Relaxed structures from a DFT study of interstitial H in amorphous In-Ga-Sn oxide (In:Ga:Sn = 4:1:1)

They can include metastable forms and reference structures, such as a clean host or a free molecule. Learned potentials proposed many of the starting structures, and made any amorphous part.

A periodic cell (Ga10HIn40O95Sn10, charge +1), relaxed in r2SCAN:
156
Lattice="12.5734 0 0 0 12.5734 0 0 0 12.5734" pbc="T T T"
Sn 8.521 9.162 0.203
Ga 5.156 1.456 0.332
Sn 12.185 9.949 0.259
In 11.221 0.466 0.417
O 0.688 1.26 0.36
O 6.759 2.311 0.369
O 3.813 4.458 0.383
In 4.48 6.492 0.418
O 2.542 7.5 0.429
O 4.863 9.215 0.369
O 1.593 10.462 0.35
In 0.101 3.4 0.533
O 9.28 7.191 0.738
Ga 5.612 10.918 0.892
O 8.751 4.413 0.973
O 11.526 5.417 1.027
O 12.148 8.099 1.04
In 2.186 12.428 1.041
O 10.732 2.43 1.102
O 6.409 6.237 1.117
In 0.968 6.348 1.142
O 3.691 1.608 1.422
In 2.966 9.324 1.558
O 11.58 11.37 1.568
O 3.834 11.319 1.752
O 1.341 4.283 1.895
O 8.846 9.833 1.969
In 7.252 3.243 2.103
Sn 9.834 5.756 2.201
In 3.571 3.885 2.474
O 4.105 6.209 2.452
O 6.246 11.297 2.612
O 1.196 9.577 2.972
O 9.256 0.263 3.219
In 4.29 0.426 3.191
In 10.389 2.266 3.226
O 5.722 4.216 3.164
Sn 6.191 6.283 3.18
O 6.259 1.464 3.348
O 1.065 6.811 3.263
O 6.827 8.218 3.296
O 2.123 12.445 3.328
O 11.876 0.908 3.403
O 8.153 5.687 3.428
O 10.305 7.272 3.415
O 10.878 4.475 3.495
O 3.778 8.789 3.485
O 8.529 2.92 3.614
In 12.148 8.36 3.55
Sn 8.793 8.805 3.619
In 10.916 11.608 3.599
In 0.416 4.812 3.892
Sn 7.427 12.474 3.959
O 3.782 2.397 4.071
Sn 3.124 6.889 4.083
O 10.616 9.69 4.065
O 2.604 4.885 4.203
In 5.61 9.801 4.193
Ga 1.793 10.747 4.209
O 7.8 10.555 4.598
In 0.857 0.874 4.765
O 5.146 11.962 4.842
O 0.725 2.946 4.908
O 5.035 6.574 4.88
In 5.716 2.896 5.04
In 9.041 4.415 4.979
O 0.215 11.363 5.049
O 8.696 8.246 5.539
O 10.437 2.852 5.624
O 2.873 10.68 5.64
In 2.621 3.349 5.699
O 12.089 7.96 5.722
O 7.909 0.793 5.766
O 7.23 4.019 5.923
O 0.211 5.288 5.986
O 2.598 7.206 6.021
O 10.245 11.549 6.137
O 2.557 1.039 6.17
O 5.826 9.131 6.203
Ga 4.196 0.088 6.272
In 9.919 1.011 6.348
Sn 10.264 7.406 6.415
O 4.377 3.966 6.466
In 8.628 10.255 6.528
O 9.562 5.565 6.631
In 12.099 3.438 6.747
O 12.268 0.981 6.787
O 5.386 1.455 6.794
In 4.668 7.414 6.788
Sn 0.846 6.885 7
In 12.148 11.389 7.044
Ga 2.699 10.36 7.406
O 7.183 11.305 7.616
In 7.226 4.949 7.701
In 7.217 0.926 7.834
O 1.42 3.299 7.791
O 9.636 8.812 7.833
O 4.194 11.612 7.793
O 1.058 8.812 7.899
O 11.552 6.854 8.024
O 3.812 8.989 7.962
Sn 5.599 10.135 7.965
In 1.504 1.129 8.065
O 5.458 6.011 8.108
In 4.508 2.973 8.239
O 9.327 1.252 8.314
O 1.468 11.458 8.323
H 1.784 8.635 8.529
O 6.599 3.101 8.681
O 11.411 3.938 8.759
O 11.451 10.698 8.834
O 1.543 6.28 8.873
O 3.334 1.466 9.028
O 8.229 6.192 8.966
O 6.244 8.579 9.081
In 11.624 8.68 9.121
In 10.171 5.587 9.221
In 8.277 8.316 9.491
In 0.849 4.417 9.648
O 0.096 1.255 9.668
In 10.591 2.031 9.822
O 3.805 4.38 9.756
Ga 5.125 5.689 9.869
O 6.698 0.623 9.96
O 8.46 10.49 9.973
O 5.414 10.873 10.017
In 4.41 0.178 10.238
O 10.249 7.622 10.246
O 2.886 9.306 10.42
In 10.315 11.278 10.45
In 1.43 10.778 10.517
Ga 7.092 11.501 10.708
In 6.899 2.758 10.781
O 8.926 2.961 10.8
In 1.951 7.463 10.794
In 4.966 8.966 10.837
O 4.257 6.941 10.915
O 0.242 8.872 10.893
O 6.392 4.915 10.987
Ga 1.187 1.355 11.106
O 4.735 2.192 11.223
O 1.727 3.167 11.21
O 2.461 12.566 11.24
O 10.029 0.536 11.302
O 9.796 5.364 11.316
O 11.595 3.28 11.367
Ga 3.537 3.58 11.396
O 0.595 5.963 11.492
O 7.468 8.018 11.484
O 12.248 11.524 11.468
In 11.099 6.933 12.043
O 10.286 9.743 12.012
In 7.826 5.983 12.118
Ga 9.905 3.657 12.201
O 5.27 12.337 12.25
O 7.246 10.724 12.404

A periodic cell (Ga10HIn40O95Sn10, charge +1), relaxed in HSE06:
156
Lattice="12.5734 0 0 0 12.5734 0 0 0 12.5734" pbc="T T T"
Sn 8.531 9.173 0.191
Sn 12.193 9.957 0.249
O 0.704 1.271 0.349
Ga 5.157 1.469 0.343
In 11.243 0.476 0.376
O 6.744 2.344 0.382
O 3.814 4.447 0.386
In 4.461 6.479 0.429
O 2.543 7.499 0.448
O 4.845 9.249 0.353
O 1.589 10.475 0.368
In 0.086 3.407 0.542
O 9.282 7.186 0.746
Ga 5.613 10.926 0.896
O 8.759 4.415 0.984
O 11.512 5.422 1.031
O 12.146 8.11 1.011
In 2.189 12.433 1.044
O 10.745 2.413 1.107
O 6.389 6.264 1.125
In 0.951 6.362 1.147
O 3.697 1.601 1.434
O 11.572 11.392 1.535
In 2.965 9.335 1.561
O 3.826 11.332 1.76
O 1.324 4.295 1.886
O 8.804 9.815 1.963
In 7.26 3.245 2.116
Sn 9.834 5.76 2.208
In 3.576 3.9 2.482
O 4.102 6.179 2.459
O 6.238 11.283 2.625
O 1.185 9.566 2.981
O 9.24 0.258 3.228
In 4.276 0.432 3.202
In 10.387 2.266 3.215
O 5.738 4.218 3.164
Sn 6.192 6.282 3.183
O 1.054 6.804 3.265
O 6.837 8.202 3.337
O 2.105 12.452 3.333
O 11.852 0.91 3.444
O 6.26 1.454 3.374
O 8.153 5.676 3.422
O 10.296 7.29 3.394
O 10.883 4.476 3.49
O 3.793 8.753 3.454
O 8.541 2.921 3.612
In 12.143 8.358 3.569
Sn 8.796 8.811 3.616
In 10.907 11.617 3.558
In 0.416 4.809 3.897
O 10.619 9.71 4.024
Sn 7.422 12.463 3.963
O 3.797 2.414 4.067
Sn 3.12 6.881 4.076
O 2.595 4.882 4.198
In 5.606 9.789 4.196
Ga 1.759 10.755 4.207
O 7.79 10.557 4.606
In 0.847 0.873 4.779
O 5.112 11.961 4.836
O 0.735 2.943 4.909
O 5.023 6.572 4.873
In 5.721 2.902 5.043
In 9.04 4.409 4.977
O 0.201 11.377 5.061
O 8.731 8.284 5.535
O 10.441 2.85 5.638
O 2.842 10.588 5.613
In 2.625 3.343 5.687
O 12.067 7.932 5.719
O 7.911 0.759 5.776
O 7.231 4.024 5.928
O 0.226 5.274 5.994
O 2.588 7.177 6.014
O 2.569 1.03 6.168
O 5.799 9.122 6.205
O 10.241 11.558 6.176
Ga 4.224 0.115 6.283
In 9.91 1.013 6.34
Sn 10.252 7.41 6.433
O 4.371 3.934 6.473
In 8.635 10.265 6.527
O 9.578 5.574 6.587
In 12.102 3.433 6.746
O 12.287 0.98 6.796
O 5.421 1.458 6.806
In 4.645 7.41 6.778
Sn 0.835 6.876 6.996
In 12.144 11.405 7.052
Ga 2.707 10.357 7.381
O 7.181 11.277 7.626
In 7.213 4.95 7.703
In 7.232 0.899 7.843
O 1.418 3.284 7.783
O 9.619 8.805 7.841
O 4.2 11.584 7.75
O 1.05 8.782 7.895
O 11.544 6.857 8.023
O 3.807 8.981 7.965
Sn 5.592 10.119 7.964
In 1.52 1.125 8.062
O 5.468 6.039 8.111
In 4.526 2.967 8.247
O 9.329 1.281 8.301
O 1.474 11.445 8.314
H 1.79 8.613 8.504
O 6.597 3.121 8.699
O 11.418 3.951 8.765
O 11.45 10.678 8.825
O 8.261 6.201 8.911
O 1.518 6.268 8.876
O 3.365 1.445 9.007
O 6.244 8.608 9.12
In 11.636 8.67 9.123
In 10.182 5.598 9.235
In 8.28 8.312 9.494
In 0.861 4.403 9.613
O 0.112 1.274 9.662
In 10.59 2.037 9.821
O 3.84 4.379 9.755
Ga 5.138 5.705 9.875
O 6.703 0.62 9.959
O 8.469 10.488 9.986
O 5.393 10.89 10.013
In 4.42 0.193 10.266
O 10.27 7.618 10.252
O 2.868 9.293 10.424
In 10.328 11.26 10.442
In 1.435 10.78 10.502
Ga 7.086 11.488 10.697
In 6.903 2.775 10.787
O 8.926 2.931 10.825
In 1.929 7.468 10.813
In 4.928 8.984 10.836
O 4.265 6.944 10.933
O 0.249 8.894 10.882
O 6.42 4.936 10.982
Ga 1.198 1.366 11.099
O 4.738 2.199 11.232
O 1.736 3.178 11.172
O 2.461 12.567 11.228
O 10.069 0.523 11.267
O 9.777 5.364 11.313
O 11.586 3.274 11.385
Ga 3.54 3.589 11.389
O 0.586 5.99 11.516
O 7.518 8.011 11.485
O 12.263 11.515 11.455
O 10.292 9.757 12.019
In 7.823 5.995 12.149
In 11.085 6.924 12.054
Ga 9.9 3.665 12.203
O 5.278 12.353 12.265
O 7.239 10.715 12.394

A periodic cell (Ga10HIn40O95Sn10, charge +1), relaxed in r2SCAN:
156
Lattice="12.5734 0 0 0 12.5734 0 0 0 12.5734" pbc="T T T"
Sn 8.467 9.16 0.164
Sn 12.139 9.887 0.176
Ga 5.178 1.487 0.288
O 6.832 2.27 0.34
O 1.527 10.39 0.286
In 11.148 0.462 0.417
O 3.776 4.528 0.369
In 4.48 6.518 0.399
O 2.554 7.531 0.399
O 4.872 9.277 0.362
O 0.691 1.162 0.463
In 0.077 3.35 0.6
O 9.275 7.19 0.686
Ga 5.57 10.989 0.818
O 8.757 4.404 0.949
O 11.534 5.399 0.981
O 12.139 8.075 1.027
O 6.418 6.246 1.081
In 1.016 6.315 1.072
O 10.747 2.39 1.183
O 3.908 1.85 1.515
In 2.998 9.359 1.505
O 11.812 11.417 1.601
O 3.574 11.47 1.622
In 1.43 12.031 1.673
O 1.341 4.283 1.897
O 8.757 9.852 1.925
In 7.258 3.197 2.105
Sn 9.845 5.726 2.175
O 4.165 6.327 2.444
In 3.624 3.83 2.462
O 6.099 11.41 2.555
O 1.206 9.751 2.948
In 4.287 0.422 3.114
O 5.736 4.221 3.147
O 9.324 0.243 3.178
Sn 6.202 6.283 3.157
O 1.12 6.855 3.198
In 10.481 2.245 3.3
O 10.298 7.276 3.329
O 6.806 8.231 3.269
O 6.302 1.482 3.397
O 8.163 5.679 3.411
In 12.169 8.369 3.431
O 11.982 0.856 3.457
O 10.931 4.482 3.492
Sn 8.789 8.777 3.545
O 3.698 8.922 3.54
O 8.596 2.907 3.576
O 2.171 12.399 3.603
In 10.959 11.604 3.726
In 0.469 4.849 3.892
O 10.617 9.667 3.925
Sn 7.484 12.513 3.936
O 3.781 2.376 4.137
Sn 3.153 6.922 4.069
O 2.657 4.902 4.161
In 5.611 9.848 4.178
Ga 1.921 10.617 4.399
O 7.773 10.58 4.528
O 5.048 11.94 4.833
O 0.709 2.951 4.943
O 5.055 6.598 4.876
In 0.854 0.841 4.952
In 9.038 4.378 4.962
In 5.684 2.866 5.07
O 0.26 11.253 5.089
O 8.702 8.252 5.474
O 10.482 2.806 5.64
O 12.065 7.881 5.559
In 2.611 3.373 5.698
O 8.008 0.768 5.762
O 7.232 3.999 5.918
O 2.871 10.704 5.922
O 0.419 5.33 6.001
O 2.632 7.338 5.983
O 10.294 11.486 6.066
O 5.821 9.163 6.18
O 2.548 1.06 6.279
Sn 10.278 7.397 6.342
Ga 4.114 12.559 6.314
In 10.022 0.953 6.434
O 4.363 3.982 6.49
O 9.733 5.508 6.54
In 8.621 10.246 6.466
In 12.091 3.589 6.748
O 5.365 1.419 6.783
In 4.705 7.429 6.788
O 12.269 0.837 6.862
Sn 0.873 7.042 6.967
In 12.214 11.189 7.053
Ga 2.48 10.04 7.593
O 7.22 11.287 7.595
In 7.173 4.901 7.713
O 0.851 8.999 7.687
In 7.219 0.904 7.775
O 1.396 3.287 7.82
O 9.659 8.808 7.762
Sn 5.593 10.152 7.947
O 4.303 11.708 7.95
O 11.569 6.863 7.963
O 3.871 8.944 8.046
In 1.464 1.107 8.139
O 5.435 5.992 8.106
In 4.464 2.946 8.234
O 9.347 1.21 8.358
O 1.522 11.452 8.452
O 6.561 3.073 8.67
O 11.459 3.946 8.795
O 8.279 6.192 8.833
O 1.582 6.376 8.821
O 11.42 10.717 8.853
O 6.281 8.562 9.002
O 3.274 1.52 9.117
In 11.633 8.685 9.055
In 10.205 5.595 9.172
In 8.293 8.302 9.427
In 0.999 4.469 9.615
O 0.131 1.2 9.789
In 10.626 2.029 9.838
O 3.707 4.399 9.764
O 6.729 0.605 9.92
Ga 5.077 5.673 9.857
In 4.52 0.155 10.033
O 8.483 10.45 9.961
O 5.493 10.825 10.035
O 10.256 7.636 10.212
In 10.296 11.306 10.432
O 2.915 9.368 10.482
In 1.365 10.738 10.483
In 1.975 7.517 10.68
Ga 7.142 11.49 10.673
In 6.914 2.755 10.761
O 8.933 2.969 10.756
In 5.001 8.951 10.803
O 6.4 4.921 10.926
O 4.264 6.961 10.891
O 0.207 8.862 10.863
Ga 1.201 1.337 11.241
O 4.774 2.237 11.185
O 2.553 12.521 11.194
O 9.961 0.535 11.323
O 1.718 3.143 11.288
O 9.785 5.362 11.265
O 11.561 3.203 11.441
Ga 3.534 3.577 11.422
O 0.635 5.979 11.424
O 7.427 8.027 11.434
O 12.216 11.529 11.47
In 11.099 6.894 12.002
O 10.24 9.798 12.035
In 7.817 5.986 12.089
H 2.946 12.264 12.055
Ga 9.885 3.666 12.175
O 5.177 12.371 12.184
O 7.244 10.779 12.389

A periodic cell (Ga10HIn40O95Sn10, charge +1), relaxed in HSE06:
156
Lattice="12.5734 0 0 0 12.5734 0 0 0 12.5734" pbc="T T T"
Sn 8.483 9.171 0.15
Sn 12.166 9.892 0.181
Ga 5.173 1.496 0.29
O 6.82 2.287 0.342
O 4.861 9.321 0.345
O 1.541 10.382 0.306
In 11.184 0.47 0.398
O 0.711 1.177 0.447
O 3.786 4.503 0.357
In 4.46 6.487 0.407
O 2.566 7.525 0.424
In 0.059 3.363 0.609
O 9.281 7.188 0.697
Ga 5.604 10.997 0.812
O 8.767 4.402 0.957
O 11.519 5.406 0.978
O 12.144 8.082 1.015
In 1.004 6.331 1.078
O 6.401 6.278 1.086
O 10.772 2.371 1.191
O 3.932 1.861 1.54
In 3.014 9.368 1.519
O 11.844 11.444 1.588
O 3.549 11.486 1.663
In 1.45 12.044 1.656
O 1.323 4.3 1.881
O 8.671 9.828 1.924
In 7.268 3.176 2.11
Sn 9.85 5.726 2.179
O 4.159 6.238 2.449
In 3.652 3.84 2.466
O 6.091 11.4 2.561
O 1.22 9.725 2.991
In 4.276 0.422 3.124
O 5.767 4.21 3.143
O 9.303 0.239 3.184
Sn 6.206 6.271 3.157
O 1.113 6.843 3.203
In 10.47 2.255 3.288
O 10.3 7.28 3.316
O 6.822 8.2 3.316
O 6.312 1.466 3.418
O 8.171 5.677 3.404
O 11.935 0.869 3.514
O 10.939 4.478 3.479
In 12.175 8.364 3.452
O 3.758 8.839 3.483
Sn 8.799 8.764 3.531
O 8.602 2.916 3.578
O 2.119 12.428 3.604
In 10.941 11.618 3.725
O 10.621 9.682 3.846
In 0.47 4.844 3.891
Sn 7.48 12.499 3.94
O 3.808 2.381 4.142
Sn 3.156 6.896 4.055
O 2.643 4.884 4.155
In 5.614 9.829 4.174
Ga 1.857 10.667 4.416
O 7.755 10.584 4.536
O 5.01 11.929 4.825
O 5.047 6.576 4.866
In 0.828 0.86 4.969
O 0.719 2.96 4.957
In 9.033 4.386 4.96
In 5.701 2.856 5.08
O 0.221 11.281 5.119
O 8.75 8.298 5.462
O 12.052 7.889 5.571
O 10.482 2.823 5.658
In 2.627 3.355 5.681
O 8.001 0.749 5.769
O 7.236 3.999 5.925
O 2.843 10.669 5.904
O 0.388 5.338 5.996
O 2.624 7.296 5.971
O 10.278 11.508 6.076
O 5.798 9.152 6.179
O 2.542 1.052 6.279
Ga 4.122 12.569 6.319
In 10.003 0.977 6.424
Sn 10.276 7.407 6.355
O 4.361 3.953 6.494
O 9.725 5.534 6.503
In 8.625 10.254 6.462
O 5.386 1.414 6.791
In 12.09 3.599 6.751
In 4.687 7.421 6.767
O 12.265 0.854 6.877
Sn 0.867 7.028 6.966
In 12.185 11.245 7.078
Ga 2.461 10.018 7.571
O 7.219 11.257 7.607
In 7.167 4.907 7.71
O 0.863 8.955 7.706
In 7.224 0.873 7.778
O 1.373 3.283 7.824
O 9.643 8.801 7.766
Sn 5.582 10.136 7.942
O 4.313 11.696 7.934
O 11.559 6.865 7.962
O 3.867 8.94 8.027
In 1.473 1.117 8.139
O 5.453 6.022 8.103
In 4.485 2.946 8.239
O 9.346 1.231 8.346
O 1.509 11.438 8.44
O 6.563 3.093 8.682
O 11.446 3.965 8.8
O 8.297 6.199 8.795
O 1.548 6.351 8.833
O 11.406 10.696 8.849
O 6.278 8.591 9.042
O 3.298 1.51 9.092
In 11.646 8.676 9.054
In 10.205 5.614 9.182
In 8.293 8.3 9.424
In 0.961 4.456 9.604
O 0.136 1.215 9.783
In 10.618 2.028 9.84
O 3.763 4.4 9.751
O 6.728 0.596 9.912
Ga 5.102 5.694 9.858
In 4.533 0.161 10.03
O 8.506 10.444 9.975
O 5.475 10.833 10.038
O 10.274 7.64 10.219
In 10.317 11.282 10.448
O 2.893 9.34 10.467
In 1.373 10.729 10.469
Ga 7.142 11.47 10.645
In 1.953 7.505 10.685
In 6.914 2.775 10.763
O 8.932 2.941 10.779
In 4.959 8.966 10.805
O 6.43 4.943 10.925
O 4.276 6.962 10.908
O 0.213 8.874 10.858
Ga 1.209 1.352 11.228
O 4.779 2.235 11.183
O 1.728 3.154 11.239
O 2.55 12.52 11.17
O 10.016 0.52 11.306
O 9.766 5.371 11.26
Ga 3.541 3.583 11.395
O 0.623 6 11.445
O 7.481 8.024 11.435
O 11.557 3.208 11.45
O 12.244 11.512 11.464
In 11.087 6.894 12.013
H 2.96 12.274 12.021
In 7.814 6.002 12.119
O 10.259 9.817 12.071
Ga 9.881 3.686 12.166
O 5.152 12.378 12.203
O 7.255 10.785 12.369

A periodic cell (Ga10HIn40O95Sn10, charge -1), relaxed in r2SCAN:
156
Lattice="12.5734 0 0 0 12.5734 0 0 0 12.5734" pbc="T T T"
Sn 8.531 9.17 0.201
O 0.7 1.301 0.337
Ga 5.176 1.456 0.297
Sn 12.201 9.986 0.294
O 1.598 10.529 0.3
In 11.239 0.497 0.37
O 6.788 2.309 0.363
O 3.811 4.524 0.394
In 4.473 6.572 0.431
O 2.541 7.559 0.414
O 4.891 9.184 0.427
In 0.108 3.427 0.513
O 9.266 7.202 0.706
Ga 5.612 10.932 0.9
O 8.751 4.425 0.964
O 11.532 5.434 1.013
O 12.157 8.11 1.003
O 10.748 2.443 1.11
O 6.41 6.236 1.104
In 0.993 6.37 1.11
In 2.154 12.468 1.118
O 3.763 1.681 1.427
In 2.93 9.381 1.567
O 11.556 11.421 1.556
O 3.859 11.336 1.694
O 1.344 4.297 1.884
O 8.835 9.85 1.967
In 7.229 3.266 2.101
Sn 9.838 5.76 2.185
In 3.576 3.836 2.455
O 4.142 6.401 2.475
O 6.243 11.35 2.625
O 1.121 9.715 2.803
O 5.692 4.245 3.136
O 2.193 0.011 3.243
O 9.298 0.253 3.219
In 4.294 0.421 3.216
In 10.427 2.253 3.236
Sn 6.184 6.311 3.171
O 1.087 6.819 3.241
O 10.291 7.317 3.316
O 6.807 8.254 3.281
O 6.266 1.472 3.389
O 8.146 5.683 3.42
O 11.906 0.905 3.46
O 10.886 4.496 3.505
In 12.178 8.373 3.548
O 8.553 2.908 3.564
Sn 8.802 8.815 3.605
In 10.988 11.604 3.619
O 3.618 8.947 3.655
In 0.44 4.821 3.899
Sn 7.471 12.49 3.949
O 3.787 2.412 4.094
Sn 3.122 6.911 4.137
O 10.626 9.691 4.057
O 2.647 4.892 4.154
In 5.617 9.838 4.225
Ga 1.804 10.167 4.508
O 7.801 10.563 4.595
In 0.966 0.782 4.736
O 0.731 2.914 4.888
O 5.062 6.622 4.889
O 5.1 11.922 4.878
In 9.018 4.373 4.96
O 0.291 11.307 5.035
In 5.675 2.851 5.081
H 1.329 8.781 5.141
O 8.651 8.226 5.51
O 10.438 2.841 5.631
O 11.926 7.735 5.611
In 2.599 3.376 5.705
O 7.954 0.778 5.767
O 7.205 3.987 5.904
O 2.836 10.841 5.92
O 0.357 5.26 6.018
O 2.681 7.056 6.116
O 10.268 11.515 6.107
O 2.552 1.072 6.208
O 5.812 9.161 6.229
Ga 4.069 12.498 6.332
In 9.979 0.975 6.38
Sn 10.167 7.357 6.446
O 4.358 3.967 6.487
In 8.623 10.257 6.521
O 9.456 5.514 6.645
In 12.124 3.431 6.726
O 12.264 0.92 6.801
O 5.337 1.399 6.792
In 4.717 7.407 6.83
Sn 0.826 6.987 6.971
In 12.192 11.282 7.016
Ga 2.445 10.062 7.567
O 7.195 11.286 7.634
In 7.281 4.923 7.695
O 0.851 8.944 7.689
In 7.193 0.898 7.8
O 1.416 3.281 7.804
O 9.584 8.801 7.813
O 11.515 6.843 8.009
O 3.832 8.955 8.013
Sn 5.561 10.159 8.001
O 4.268 11.708 8
In 1.476 1.089 8.073
O 5.516 5.986 8.108
In 4.493 2.935 8.235
O 9.316 1.272 8.314
O 1.472 11.445 8.455
O 6.595 3.093 8.662
O 11.424 3.945 8.747
O 11.334 10.718 8.782
O 1.511 6.346 8.858
O 8.253 6.191 8.985
O 3.26 1.524 9.101
O 6.258 8.568 9.053
In 11.691 8.714 9.077
In 10.201 5.599 9.249
In 8.285 8.335 9.491
In 0.896 4.451 9.603
O 0.112 1.289 9.704
O 3.806 4.397 9.748
In 10.603 2.043 9.811
O 6.702 0.627 9.947
Ga 5.15 5.681 9.862
O 8.455 10.492 10.034
O 5.471 10.835 10.083
In 4.41 0.139 10.155
O 10.283 7.67 10.226
O 2.967 9.356 10.502
In 10.32 11.278 10.46
In 1.483 10.808 10.589
In 1.964 7.532 10.691
In 6.91 2.746 10.759
O 8.933 2.995 10.78
Ga 7.095 11.53 10.761
O 4.287 6.939 10.904
O 0.272 8.924 10.863
In 5.031 8.946 10.876
O 6.413 4.901 10.976
Ga 1.267 1.399 11.094
O 4.753 2.224 11.208
O 1.739 3.228 11.225
O 2.515 0.035 11.28
O 10.004 0.553 11.285
O 9.808 5.397 11.324
O 11.578 3.299 11.366
Ga 3.563 3.62 11.406
O 0.615 6.016 11.473
O 7.442 8.039 11.48
O 12.23 11.545 11.473
In 11.115 6.977 12.027
O 10.304 9.744 12.033
In 7.822 5.995 12.105
Ga 9.906 3.677 12.195
O 5.332 12.346 12.214
O 7.262 10.734 12.449

A periodic cell (Ga10HIn40O95Sn10, charge -1), relaxed in HSE06:
156
Lattice="12.5734 0 0 0 12.5734 0 0 0 12.5734" pbc="T T T"
In 11.315 0.616 0.195
O 0.782 1.376 0.238
Sn 8.546 9.215 0.229
Ga 5.167 1.488 0.272
O 6.784 2.338 0.309
O 3.806 4.54 0.341
Sn 12.207 10.043 0.265
O 1.592 10.578 0.33
In 4.436 6.572 0.45
O 4.832 9.279 0.412
O 2.565 7.606 0.489
In 0.049 3.45 0.613
O 9.26 7.203 0.744
Ga 5.583 10.965 0.913
O 8.794 4.363 0.96
O 11.52 5.46 1.04
O 6.379 6.301 1.103
O 12.143 8.209 1.062
In 2.133 12.53 1.068
In 0.982 6.436 1.152
O 3.77 1.756 1.395
O 11.047 2.269 1.439
O 11.59 11.559 1.477
In 2.917 9.445 1.612
O 3.813 11.442 1.764
O 1.35 4.364 1.868
O 8.966 9.836 2.008
In 7.259 3.108 2.115
Sn 9.853 5.745 2.204
In 3.584 3.9 2.421
O 4.117 6.247 2.487
O 6.252 11.153 2.631
O 8.932 0.286 2.876
O 1.188 9.74 2.913
O 1.996 0.313 3.128
O 5.762 4.22 3.098
In 4.13 0.526 3.23
Sn 6.208 6.262 3.16
In 10.423 11.513 3.182
O 6.197 1.465 3.335
O 1.072 6.836 3.274
O 10.317 7.328 3.316
O 6.856 8.198 3.286
In 10.42 2.238 3.37
O 8.18 5.702 3.416
O 10.888 4.506 3.534
O 8.557 2.936 3.611
In 12.177 8.436 3.572
O 3.683 8.846 3.615
Sn 8.816 8.751 3.637
In 0.428 4.825 3.912
Sn 7.298 12.44 3.939
O 3.81 2.479 4.051
Sn 3.126 6.858 4.139
O 10.615 9.746 4.084
O 11.29 0.597 4.211
O 2.595 4.862 4.172
In 5.623 9.762 4.209
Ga 1.852 10.047 4.646
O 7.831 10.537 4.585
In 0.77 0.651 4.756
O 0.645 2.841 4.819
O 5.112 11.97 4.787
O 5.076 6.606 4.861
In 9.009 4.409 4.987
In 5.68 2.901 5.059
H 1.424 8.62 5.184
O 0.492 11.196 5.259
O 8.676 8.201 5.538
In 2.562 3.25 5.626
O 11.93 7.767 5.637
O 7.988 0.702 5.685
O 10.384 2.881 5.705
O 7.179 4.064 5.904
O 3.043 10.691 5.926
O 0.326 5.255 6.032
O 2.566 0.984 6.126
O 2.716 6.987 6.131
In 10.05 0.881 6.227
O 5.829 9.149 6.231
Ga 4.127 12.48 6.308
O 4.299 3.914 6.434
O 10.223 11.418 6.383
Sn 10.191 7.37 6.491
In 8.59 10.211 6.532
In 12.102 3.407 6.702
O 9.49 5.535 6.655
O 12.293 0.886 6.845
O 5.406 1.399 6.75
In 4.731 7.399 6.808
Sn 0.847 6.984 6.957
In 12.16 11.239 7.072
Ga 2.485 10.028 7.581
O 7.184 11.266 7.627
In 7.267 0.866 7.742
O 1.442 3.219 7.656
In 7.31 4.945 7.719
O 0.914 8.892 7.731
O 9.586 8.781 7.85
In 1.516 1.028 8.015
O 11.55 6.851 8.025
O 3.882 8.931 8.046
Sn 5.576 10.142 8.015
O 4.332 11.724 7.986
O 5.549 6.019 8.104
O 9.352 1.3 8.186
In 4.534 2.933 8.176
O 1.542 11.422 8.457
O 6.589 3.132 8.644
O 11.511 3.963 8.803
O 1.516 6.345 8.877
O 11.462 10.673 8.893
O 3.28 1.544 9.038
O 8.313 6.206 8.976
O 6.283 8.599 9.117
In 11.749 8.679 9.119
In 10.255 5.622 9.252
In 1.076 4.393 9.382
In 8.31 8.338 9.522
O 0.147 1.351 9.651
In 10.594 2.036 9.725
O 3.831 4.418 9.694
O 6.707 0.631 9.92
Ga 5.159 5.718 9.856
O 8.448 10.507 10.048
In 4.431 0.164 10.106
O 5.455 10.854 10.1
O 10.329 7.688 10.261
In 10.312 11.267 10.443
O 2.927 9.354 10.494
O 8.908 3.047 10.635
In 1.479 10.841 10.567
In 6.891 2.764 10.715
In 1.937 7.554 10.755
Ga 7.083 11.537 10.775
O 4.29 6.956 10.927
O 0.279 8.982 10.919
In 4.969 8.98 10.877
Ga 1.325 1.465 11.015
O 6.437 4.944 10.963
O 1.738 3.306 11.094
O 2.535 0.057 11.207
O 9.999 0.565 11.191
O 4.741 2.241 11.175
O 9.806 5.457 11.312
Ga 3.564 3.653 11.355
O 7.507 8.067 11.516
O 12.241 11.592 11.454
O 11.427 3.08 11.56
O 0.578 6.167 11.595
Ga 9.802 3.764 12.065
In 7.8 6.042 12.141
In 11.12 7.02 12.081
O 10.302 9.797 12.058
O 5.337 12.368 12.23
O 7.271 10.751 12.476
